Relaxed structures: Pnma MoO3(100) on C2/m AlNbO4(001)

3 cells of MoO3(100) on 2 of AlNbO4(001), with [010] along [010]; the film is strained by +3.4% and +1.8% in the plane and −2.4% along its normal. The learned potential PET-MAD placed the film on the substrate, for up to three pairs of terminations. DFT then relaxed up to 6 Å on each side of the interface, with the rest of the substrate held and the rest of the film rigid, and the same atoms of each slab alone.

The interface (12 Al, 18 Mo, 12 Nb and 102 O atoms), relaxed in r2SCAN+rVV10:
144
Lattice="3.7549 0 0 0 12.1071 0 0 0 51.84" pbc="T T F"
O 1.876 2.042 6.751
O 3.754 8.096 6.751
O 0 4.274 6.884
O 1.877 10.327 6.884
O 1.878 5.829 7.007
O 0 11.882 7.007
Al 1.878 3.841 7.132
Al 0.001 9.894 7.132
Nb 1.877 0.303 7.398
Nb 3.754 6.357 7.398
O 1.876 3.739 8.921
O 3.754 9.792 8.921
O 1.876 0.436 9.187
O 3.754 6.489 9.187
Nb 1.875 3.883 10.704
Nb 3.752 9.937 10.704
O 3.753 4.408 10.902
O 1.876 10.462 10.902
Al 1.877 0.291 11.037
Al 0 6.345 11.037
O 1.876 2.115 11.292
O 1.878 6.001 11.26
O 3.754 8.168 11.292
O 0.001 12.054 11.26
O 1.877 0.173 13.018
O 1.877 4.049 12.987
O 0 6.227 13.018
O 0 10.102 12.987
Al 1.877 5.876 13.228
Al 0 11.929 13.228
O 0 1.758 13.396
O 1.877 7.811 13.396
Nb 1.877 2.283 13.603
Nb 0 8.337 13.603
O 1.877 5.721 15.055
O 0 11.775 15.055
O 1.877 2.424 15.39
O 0 8.478 15.39
Nb 1.877 5.863 16.842
Nb 0 11.916 16.842
O 1.877 0.335 17.049
O 0 6.388 17.049
Al 1.877 2.27 17.217
Al 0 8.323 17.217
O 0 1.919 17.427
O 1.877 7.973 17.427
O 1.877 4.097 17.459
O 0 10.15 17.459
O 0 12.089 19.131
O 1.877 2.15 19.185
O 1.877 6.032 19.171
O 3.754 8.199 19.191
Al 0 1.806 19.396
Al 1.877 7.853 19.427
O 1.877 9.788 19.535
O 0 3.739 19.551
Nb 0 10.316 19.722
Nb 1.877 4.259 19.772
O 0 1.647 21.232
O 1.877 7.742 21.282
O 0 10.472 21.501
O 1.877 4.358 21.558
Nb 0 1.786 23.015
Nb 1.877 7.857 23.075
Al 0 10.369 23.283
O 1.877 2.278 23.429
Al 1.877 4.274 23.39
O 0 8.405 23.44
O 1.878 9.972 23.534
O 3.754 3.846 23.562
O 0 0.054 23.677
O 1.877 6.098 23.66
O 1.879 4.119 25.592
O 1.878 8.121 25.646
O 1.878 0.071 25.676
Mo 1.879 0.33 27.313
Mo 1.88 4.33 27.265
Mo 1.879 8.369 27.303
O 1.879 2.061 27.45
O 1.879 6.047 27.448
O 1.879 10.089 27.454
O 0.002 4.012 27.764
O 0.001 8.041 27.79
O 0.001 12.097 27.814
O 1.879 3.935 29.532
O 1.879 7.955 29.54
O 1.879 11.986 29.56
O 0.001 1.882 29.865
O 0.001 5.91 29.864
O 0.001 9.934 29.869
Mo 0.002 3.599 30.037
Mo 0.001 7.627 30.041
Mo 0.002 11.654 30.041
O 0.002 3.826 31.695
O 0.002 7.862 31.695
O 0.002 11.898 31.695
O 1.875 1.811 32.242
O 1.875 5.847 32.242
O 1.875 9.883 32.242
Mo 1.877 1.598 33.906
Mo 1.877 5.634 33.906
Mo 1.877 9.67 33.906
O 1.875 3.919 34.091
O 1.875 7.955 34.091
O 1.875 11.991 34.091
O 0 1.927 34.404
O 0 5.963 34.404
O 0 9.999 34.404
O 1.88 1.979 36.174
O 1.88 6.015 36.174
O 1.88 10.05 36.174
O 0.004 4.026 36.495
O 0.004 8.061 36.495
O 0.004 12.097 36.495
Mo 0.004 2.31 36.672
Mo 0.004 6.345 36.672
Mo 0.004 10.381 36.672
O 0.005 2.094 38.335
O 0.005 6.13 38.335
O 0.005 10.165 38.335
O 1.885 0.075 38.892
O 1.885 4.111 38.892
O 1.885 8.146 38.892
Mo 1.882 0.294 40.552
Mo 1.882 4.329 40.552
Mo 1.882 8.365 40.552
O 1.878 2.013 40.73
O 1.878 6.048 40.73
O 1.878 10.084 40.73
O 0.001 3.999 41.047
O 0.001 8.035 41.047
O 0.001 12.071 41.047
O 1.879 3.934 42.822
O 1.879 7.97 42.822
O 1.879 12.005 42.822
O 0.002 1.879 43.163
O 0.002 5.915 43.163
O 0.002 9.951 43.163
Mo 0.001 3.604 43.327
Mo 0.001 7.64 43.327
Mo 0.001 11.676 43.327
O 3.754 3.845 44.976
O 3.754 7.881 44.976
O 3.754 11.917 44.976

The strained slab of Pnma MoO3(100) alone (18 Mo and 54 O atoms), relaxed in r2SCAN+rVV10:
72
Lattice="3.7549 0 0 0 12.1071 0 0 0 33.6" pbc="T T F"
O 1.877 0.048 7.19
O 1.877 4.086 7.19
O 1.872 8.118 7.191
Mo 1.877 0.288 8.84
Mo 1.877 4.324 8.84
Mo 1.872 8.36 8.84
O 1.878 2.011 9.006
O 1.878 6.047 9.003
O 1.872 10.082 9.007
O 3.754 3.996 9.338
O 3.748 8.032 9.339
O 3.754 12.067 9.338
O 1.881 3.9 11.097
O 1.882 7.936 11.097
O 1.881 11.971 11.097
O 0.003 1.851 11.415
O 0.003 5.886 11.415
O 0.003 9.922 11.414
Mo 0.004 3.568 11.594
Mo 0.005 7.604 11.594
Mo 0.004 11.639 11.594
O 0.003 3.805 13.25
O 0.003 7.84 13.25
O 0.003 11.876 13.25
O 1.876 1.79 13.797
O 1.876 5.825 13.797
O 1.876 9.861 13.797
Mo 1.878 1.577 15.461
Mo 1.878 5.613 15.461
Mo 1.878 9.648 15.461
O 1.877 3.898 15.645
O 1.877 7.933 15.645
O 1.877 11.969 15.645
O 0.001 1.906 15.959
O 0.001 5.942 15.959
O 0.001 9.977 15.959
O 1.881 1.957 17.729
O 1.881 5.993 17.729
O 1.881 10.029 17.729
O 0.006 4.004 18.049
O 0.006 8.04 18.049
O 0.006 12.075 18.049
Mo 0.006 2.288 18.226
Mo 0.006 6.324 18.226
Mo 0.006 10.36 18.226
O 0.006 2.072 19.89
O 0.006 6.108 19.89
O 0.006 10.144 19.89
O 1.886 0.053 20.447
O 1.886 4.089 20.447
O 1.886 8.125 20.447
Mo 1.883 0.272 22.107
Mo 1.883 4.308 22.107
Mo 1.883 8.344 22.107
O 1.88 1.991 22.285
O 1.88 6.027 22.285
O 1.88 10.063 22.285
O 0.002 3.978 22.601
O 0.002 8.014 22.601
O 0.002 12.049 22.601
O 1.88 3.912 24.377
O 1.88 7.948 24.377
O 1.88 11.984 24.377
O 0.004 1.858 24.717
O 0.004 5.894 24.717
O 0.004 9.929 24.717
Mo 0.002 3.583 24.882
Mo 0.002 7.619 24.882
Mo 0.002 11.654 24.882
O 0.001 3.824 26.531
O 0.001 7.86 26.531
O 0.001 11.895 26.531
